Relaxed structures from a DFT study of SiH2OCH(CH3)2 adsorbed on Si-terminated C49-TiSi2(021) (axes a < c < b)

They can include metastable forms and reference structures, such as a clean host or a free molecule. Learned potentials proposed many of the starting structures, and made any amorphous part.

A slab (C3H9OSi61Ti30), relaxed in rev-vdW-DF2 with the first 50 atoms held:
104
Lattice="11.7086 0 0 -1.6479 11.592 0 0 0 27.5" pbc="T T F"
Si 1.822 2.099 6
Si 10.859 4.418 6
Si 8.188 6.736 6
Si 5.517 9.055 6
Si 2.845 11.373 6
Si 8.806 2.053 6.371
Si 6.135 4.371 6.371
Si 3.464 6.689 6.371
Si 0.793 9.008 6.371
Si 9.83 11.326 6.371
Ti 7.108 0.096 7.026
Ti 4.437 2.414 7.026
Ti 1.766 4.732 7.026
Ti -0.906 7.051 7.026
Ti 8.132 9.369 7.026
Ti 11.299 2.226 7.299
Ti 8.627 4.544 7.299
Ti 5.956 6.863 7.299
Ti 3.285 9.181 7.299
Ti 0.614 11.499 7.299
Si 9.6 0.269 7.954
Si 6.929 2.587 7.954
Si 4.258 4.906 7.954
Si 1.586 7.224 7.954
Si -1.085 9.543 7.954
Si 4.876 0.222 8.325
Si 2.205 2.541 8.325
Si -0.466 4.859 8.325
Si 8.571 7.177 8.325
Si 5.9 9.496 8.325
Si 0.732 0.844 9.162
Si 9.77 3.162 9.162
Si 7.098 5.481 9.162
Si 4.427 7.799 9.162
Si 1.756 10.117 9.162
Si 7.717 0.797 9.533
Si 5.045 3.115 9.533
Si 2.374 5.434 9.533
Si -0.297 7.752 9.533
Si 8.74 10.07 9.533
Ti 3.347 1.158 10.188
Ti 0.676 3.477 10.188
Ti 9.713 5.795 10.188
Ti 7.042 8.114 10.188
Ti 4.371 10.432 10.188
Ti 10.209 0.97 10.46
Ti 7.538 3.289 10.46
Ti 4.866 5.607 10.46
Ti 2.195 7.926 10.46
Ti -0.476 10.244 10.46
Si 5.843 1.335 11.133
Si 3.174 3.654 11.13
Si 0.502 5.976 11.135
Si 6.868 10.613 11.136
Si 9.544 8.298 11.154
Si 1.147 1.315 11.51
Si 10.182 3.634 11.503
Si 7.479 5.92 11.481
Si 4.835 8.276 11.503
Si 2.165 10.594 11.511
Si 8.711 1.932 12.319
Si 6.029 4.247 12.329
Si 3.358 6.578 12.317
Si 0.693 8.899 12.327
Si 9.735 11.211 12.326
Si 3.925 1.825 12.802
Si 1.266 4.138 12.795
Si 10.301 6.463 12.847
Si 7.618 8.79 12.843
Si 4.944 11.101 12.808
Ti 11.249 2.18 13.321
Ti 8.583 4.458 13.313
Ti 5.874 6.807 13.31
Ti 3.244 9.124 13.324
Ti 0.568 11.449 13.344
Ti 6.458 2.048 13.61
Ti 3.791 4.364 13.609
Ti 1.119 6.682 13.615
Ti 7.483 11.321 13.616
Ti 10.183 9.032 13.673
Si -0.518 4.727 14.348
Si 8.334 6.917 14.259
Si 4.79 0.137 14.367
Si 2.131 2.447 14.367
Si 5.788 9.412 14.368
Si 8.886 2.15 14.634
Si 6.229 4.481 14.644
Si 3.549 6.779 14.631
Si 0.936 9.109 14.633
Si 9.913 11.486 14.63
H 10.18 9.016 15.641
Si 9.145 7.969 16.154
H 9.601 5.099 16.651
H 8.134 8.798 16.874
O 10.054 7.053 17.174
C 9.748 5.694 17.576
H 0.145 5.225 17.674
H 7.609 6.021 17.816
C 10.962 5.165 18.314
C 8.47 5.654 18.398
H 10.807 4.114 18.599
H 8.248 4.622 18.706
H -0.565 5.755 19.226
H 8.571 6.276 19.3

A slab (C3H9OSi61Ti30), relaxed in rev-vdW-DF2 with the first 50 atoms held:
104
Lattice="11.7086 0 0 -1.6479 11.592 0 0 0 27.5" pbc="T T F"
Si 1.822 2.099 6
Si 10.859 4.418 6
Si 8.188 6.736 6
Si 5.517 9.055 6
Si 2.845 11.373 6
Si 8.806 2.053 6.371
Si 6.135 4.371 6.371
Si 3.464 6.689 6.371
Si 0.793 9.008 6.371
Si 9.83 11.326 6.371
Ti 7.108 0.096 7.026
Ti 4.437 2.414 7.026
Ti 1.766 4.732 7.026
Ti -0.906 7.051 7.026
Ti 8.132 9.369 7.026
Ti 11.299 2.226 7.299
Ti 8.627 4.544 7.299
Ti 5.956 6.863 7.299
Ti 3.285 9.181 7.299
Ti 0.614 11.499 7.299
Si 9.6 0.269 7.954
Si 6.929 2.587 7.954
Si 4.258 4.906 7.954
Si 1.586 7.224 7.954
Si -1.085 9.543 7.954
Si 4.876 0.222 8.325
Si 2.205 2.541 8.325
Si -0.466 4.859 8.325
Si 8.571 7.177 8.325
Si 5.9 9.496 8.325
Si 0.732 0.844 9.162
Si 9.77 3.162 9.162
Si 7.098 5.481 9.162
Si 4.427 7.799 9.162
Si 1.756 10.117 9.162
Si 7.717 0.797 9.533
Si 5.045 3.115 9.533
Si 2.374 5.434 9.533
Si -0.297 7.752 9.533
Si 8.74 10.07 9.533
Ti 3.347 1.158 10.188
Ti 0.676 3.477 10.188
Ti 9.713 5.795 10.188
Ti 7.042 8.114 10.188
Ti 4.371 10.432 10.188
Ti 10.209 0.97 10.46
Ti 7.538 3.289 10.46
Ti 4.866 5.607 10.46
Ti 2.195 7.926 10.46
Ti -0.476 10.244 10.46
Si 5.841 1.336 11.134
Si 3.171 3.653 11.134
Si 0.504 5.976 11.136
Si 6.869 10.614 11.136
Si 9.55 8.305 11.181
Si 1.141 1.31 11.505
Si 10.183 3.634 11.496
Si 7.473 5.912 11.473
Si 4.837 8.275 11.494
Si 2.16 10.589 11.505
Si 8.709 1.928 12.313
Si 6.021 4.239 12.326
Si 3.356 6.575 12.313
Si 0.676 8.893 12.325
Si 9.735 11.194 12.33
Si 3.921 1.82 12.807
Si 1.256 4.142 12.81
Si 4.947 11.102 12.808
Si 10.31 6.457 12.864
Si 7.614 8.797 12.861
Ti 11.244 2.188 13.301
Ti 8.58 4.443 13.289
Ti 5.862 6.801 13.287
Ti 3.258 9.121 13.297
Ti 0.565 11.443 13.331
Ti 6.457 2.047 13.611
Ti 3.789 4.362 13.611
Ti 1.125 6.684 13.616
Ti 7.482 11.326 13.619
Ti 10.187 9.031 13.819
Si 8.314 6.886 14.201
Si 4.786 0.126 14.368
Si 2.122 2.437 14.368
Si -0.53 4.731 14.378
Si 5.779 9.417 14.374
Si 8.887 2.153 14.627
Si 6.239 4.491 14.637
Si 3.554 6.784 14.626
Si 0.992 9.122 14.61
Si 9.916 11.53 14.619
O 9.93 8.704 16.104
Si 8.78 7.482 16.372
H -0.465 10.147 16.701
H 7.609 8.039 17.116
H 9.383 6.388 17.194
C -1.102 9.409 17.214
H 0.443 7.886 17.323
H 8.936 10.774 17.461
C -0.227 8.442 17.994
C 9.59 10.138 18.075
H -0.83 7.718 18.564
H 8.963 9.437 18.646
H 0.389 9.007 18.71
H 10.12 10.779 18.795

A slab (C3H9OSi61Ti30), relaxed in rev-vdW-DF2 with the first 50 atoms held:
104
Lattice="11.7086 0 0 -1.6479 11.592 0 0 0 27.5" pbc="T T F"
Si 1.822 2.099 6
Si 10.859 4.418 6
Si 8.188 6.736 6
Si 5.517 9.055 6
Si 2.845 11.373 6
Si 8.806 2.053 6.371
Si 6.135 4.371 6.371
Si 3.464 6.689 6.371
Si 0.793 9.008 6.371
Si 9.83 11.326 6.371
Ti 7.108 0.096 7.026
Ti 4.437 2.414 7.026
Ti 1.766 4.732 7.026
Ti -0.906 7.051 7.026
Ti 8.132 9.369 7.026
Ti 11.299 2.226 7.299
Ti 8.627 4.544 7.299
Ti 5.956 6.863 7.299
Ti 3.285 9.181 7.299
Ti 0.614 11.499 7.299
Si 9.6 0.269 7.954
Si 6.929 2.587 7.954
Si 4.258 4.906 7.954
Si 1.586 7.224 7.954
Si -1.085 9.543 7.954
Si 4.876 0.222 8.325
Si 2.205 2.541 8.325
Si -0.466 4.859 8.325
Si 8.571 7.177 8.325
Si 5.9 9.496 8.325
Si 0.732 0.844 9.162
Si 9.77 3.162 9.162
Si 7.098 5.481 9.162
Si 4.427 7.799 9.162
Si 1.756 10.117 9.162
Si 7.717 0.797 9.533
Si 5.045 3.115 9.533
Si 2.374 5.434 9.533
Si -0.297 7.752 9.533
Si 8.74 10.07 9.533
Ti 3.347 1.158 10.188
Ti 0.676 3.477 10.188
Ti 9.713 5.795 10.188
Ti 7.042 8.114 10.188
Ti 4.371 10.432 10.188
Ti 10.209 0.97 10.46
Ti 7.538 3.289 10.46
Ti 4.866 5.607 10.46
Ti 2.195 7.926 10.46
Ti -0.476 10.244 10.46
Si 5.843 1.335 11.133
Si 3.174 3.654 11.13
Si 0.502 5.976 11.134
Si 6.868 10.613 11.136
Si 9.544 8.298 11.154
Si 1.147 1.315 11.51
Si 10.182 3.634 11.503
Si 7.479 5.92 11.481
Si 4.835 8.275 11.503
Si 2.165 10.594 11.511
Si 8.711 1.932 12.319
Si 6.029 4.247 12.329
Si 3.358 6.578 12.317
Si 0.693 8.898 12.327
Si 9.735 11.211 12.326
Si 3.925 1.824 12.802
Si 1.266 4.137 12.793
Si 10.301 6.463 12.847
Si 7.618 8.79 12.844
Si 4.945 11.101 12.809
Ti 11.249 2.18 13.321
Ti 8.583 4.458 13.313
Ti 5.873 6.807 13.309
Ti 3.244 9.124 13.324
Ti 0.568 11.448 13.344
Ti 6.459 2.048 13.61
Ti 3.792 4.364 13.609
Ti 1.119 6.682 13.615
Ti 7.484 11.321 13.616
Ti 10.183 9.031 13.674
Si -0.517 4.726 14.345
Si 8.334 6.916 14.259
Si 4.79 0.137 14.367
Si 2.131 2.447 14.367
Si 5.788 9.412 14.369
Si 8.886 2.15 14.634
Si 6.229 4.481 14.644
Si 3.548 6.779 14.631
Si 0.937 9.109 14.633
Si 9.913 11.485 14.63
H 10.184 9.01 15.644
Si 9.151 7.959 16.156
H 9.586 5.091 16.626
H 8.144 8.786 16.885
O 10.063 7.035 17.166
H 0.152 5.185 17.604
C 9.757 5.673 17.555
H 7.625 6.012 17.844
C -0.727 5.123 18.261
C 8.495 5.63 18.403
H 10.822 4.069 18.532
H 8.271 4.594 18.698
H -0.524 5.697 19.178
H 8.619 6.236 19.312

A slab (C3H9OSi61Ti30), relaxed in rev-vdW-DF2 with the first 50 atoms held:
104
Lattice="11.7086 0 0 -1.6479 11.592 0 0 0 27.5" pbc="T T F"
Si 1.822 2.099 6
Si 10.859 4.418 6
Si 8.188 6.736 6
Si 5.517 9.055 6
Si 2.845 11.373 6
Si 8.806 2.053 6.371
Si 6.135 4.371 6.371
Si 3.464 6.689 6.371
Si 0.793 9.008 6.371
Si 9.83 11.326 6.371
Ti 7.108 0.096 7.026
Ti 4.437 2.414 7.026
Ti 1.766 4.732 7.026
Ti -0.906 7.051 7.026
Ti 8.132 9.369 7.026
Ti 11.299 2.226 7.299
Ti 8.627 4.544 7.299
Ti 5.956 6.863 7.299
Ti 3.285 9.181 7.299
Ti 0.614 11.499 7.299
Si 9.6 0.269 7.954
Si 6.929 2.587 7.954
Si 4.258 4.906 7.954
Si 1.586 7.224 7.954
Si -1.085 9.543 7.954
Si 4.876 0.222 8.325
Si 2.205 2.541 8.325
Si -0.466 4.859 8.325
Si 8.571 7.177 8.325
Si 5.9 9.496 8.325
Si 0.732 0.844 9.162
Si 9.77 3.162 9.162
Si 7.098 5.481 9.162
Si 4.427 7.799 9.162
Si 1.756 10.117 9.162
Si 7.717 0.797 9.533
Si 5.045 3.115 9.533
Si 2.374 5.434 9.533
Si -0.297 7.752 9.533
Si 8.74 10.07 9.533
Ti 3.347 1.158 10.188
Ti 0.676 3.477 10.188
Ti 9.713 5.795 10.188
Ti 7.042 8.114 10.188
Ti 4.371 10.432 10.188
Ti 10.209 0.97 10.46
Ti 7.538 3.289 10.46
Ti 4.866 5.607 10.46
Ti 2.195 7.926 10.46
Ti -0.476 10.244 10.46
Si 5.842 1.337 11.133
Si 3.175 3.656 11.136
Si 9.541 8.293 11.135
Si 6.866 10.612 11.13
Si 0.506 5.98 11.154
Si 1.147 1.315 11.503
Si 10.151 3.601 11.481
Si 7.507 5.955 11.503
Si 4.836 8.275 11.51
Si 2.17 10.589 11.511
Si 8.699 1.93 12.329
Si 6.03 4.26 12.32
Si 3.363 6.579 12.326
Si 0.699 8.894 12.327
Si 9.735 11.206 12.317
Si 3.929 1.821 12.808
Si 1.265 4.143 12.842
Si 10.291 6.471 12.848
Si 7.613 8.79 12.795
Si 4.949 11.098 12.802
Ti 11.255 2.136 13.309
Ti 8.549 4.488 13.313
Ti 5.918 6.807 13.321
Ti 3.241 9.129 13.344
Ti 0.563 11.451 13.324
Ti 6.461 2.046 13.61
Ti 3.789 4.365 13.616
Ti 10.153 9.004 13.615
Ti 7.482 11.323 13.609
Ti 1.142 6.716 13.673
Si 11.019 4.587 14.257
Si 8.448 7.108 14.348
Si 4.804 0.124 14.367
Si 2.138 2.418 14.368
Si 5.817 9.409 14.367
Si 8.902 2.161 14.644
Si 6.221 4.464 14.634
Si 3.61 6.793 14.63
Si 0.873 9.165 14.633
Si 9.907 11.423 14.631
H 1.121 6.715 15.643
Si 0.237 5.535 16.154
H 9.04 5.569 16.636
H 1.206 4.655 16.871
O -0.803 6.296 17.176
C 9.605 5.788 17.566
H 8.83 7.8 17.692
H 10.242 3.716 17.777
C 8.9 6.899 18.319
C 9.75 4.505 18.369
H 7.882 6.586 18.594
H 8.76 4.128 18.667
H 9.451 7.151 19.236
H 10.346 4.683 19.277

A slab (C3H9OSi61Ti30), relaxed in rev-vdW-DF2 with the first 50 atoms held:
104
Lattice="11.7086 0 0 -1.6479 11.592 0 0 0 27.5" pbc="T T F"
Si 1.822 2.099 6
Si 10.859 4.418 6
Si 8.188 6.736 6
Si 5.517 9.055 6
Si 2.845 11.373 6
Si 8.806 2.053 6.371
Si 6.135 4.371 6.371
Si 3.464 6.689 6.371
Si 0.793 9.008 6.371
Si 9.83 11.326 6.371
Ti 7.108 0.096 7.026
Ti 4.437 2.414 7.026
Ti 1.766 4.732 7.026
Ti -0.906 7.051 7.026
Ti 8.132 9.369 7.026
Ti 11.299 2.226 7.299
Ti 8.627 4.544 7.299
Ti 5.956 6.863 7.299
Ti 3.285 9.181 7.299
Ti 0.614 11.499 7.299
Si 9.6 0.269 7.954
Si 6.929 2.587 7.954
Si 4.258 4.906 7.954
Si 1.586 7.224 7.954
Si -1.085 9.543 7.954
Si 4.876 0.222 8.325
Si 2.205 2.541 8.325
Si -0.466 4.859 8.325
Si 8.571 7.177 8.325
Si 5.9 9.496 8.325
Si 0.732 0.844 9.162
Si 9.77 3.162 9.162
Si 7.098 5.481 9.162
Si 4.427 7.799 9.162
Si 1.756 10.117 9.162
Si 7.717 0.797 9.533
Si 5.045 3.115 9.533
Si 2.374 5.434 9.533
Si -0.297 7.752 9.533
Si 8.74 10.07 9.533
Ti 3.347 1.158 10.188
Ti 0.676 3.477 10.188
Ti 9.713 5.795 10.188
Ti 7.042 8.114 10.188
Ti 4.371 10.432 10.188
Ti 10.209 0.97 10.46
Ti 7.538 3.289 10.46
Ti 4.866 5.607 10.46
Ti 2.195 7.926 10.46
Ti -0.476 10.244 10.46
Si 3.174 3.656 11.138
Si 0.501 5.973 11.132
Si 9.539 8.291 11.131
Si 6.868 10.612 11.134
Si 5.848 1.345 11.155
Si 1.142 1.319 11.505
Si 10.179 3.638 11.511
Si 7.512 5.951 11.508
Si 4.839 8.27 11.502
Si 2.138 10.559 11.484
Si 8.705 1.942 12.323
Si 6.04 4.255 12.326
Si 3.367 6.568 12.317
Si 0.686 8.885 12.328
Si 9.725 11.215 12.319
Si 1.25 4.147 12.807
Si 10.291 6.462 12.803
Si 7.629 8.774 12.799
Si 4.958 11.104 12.84
Si 3.928 1.828 12.858
Ti 11.258 2.17 13.324
Ti 8.581 4.495 13.341
Ti 5.906 6.816 13.315
Ti 3.241 9.094 13.312
Ti 0.535 11.443 13.317
Ti 3.789 4.368 13.617
Ti 1.116 6.686 13.609
Ti 10.157 9.001 13.61
Ti 7.483 11.319 13.61
Ti 6.49 2.078 13.68
Si 5.826 9.359 14.338
Si 3.01 11.541 14.28
Si 2.09 2.462 14.367
Si -0.551 4.774 14.368
Si 8.496 7.083 14.367
Si 8.954 2.163 14.625
Si 6.221 4.539 14.63
Si 3.543 6.787 14.631
Si 0.887 9.115 14.643
Si 9.912 11.417 14.634
H 6.425 2.117 15.627
Si 5.404 1.061 16.18
H 6.315 11.354 16.435
H 4.33 1.867 16.82
O 6.177 0.263 17.385
H 5.382 9.349 17.54
C 5.917 11.443 17.465
H 8.289 1.885 17.699
C 5.96 10.079 18.125
C 8.35 0.914 18.215
H 6.999 9.722 18.19
H 9.411 0.628 18.279
H 5.538 10.13 19.14
H 7.955 1.037 19.234
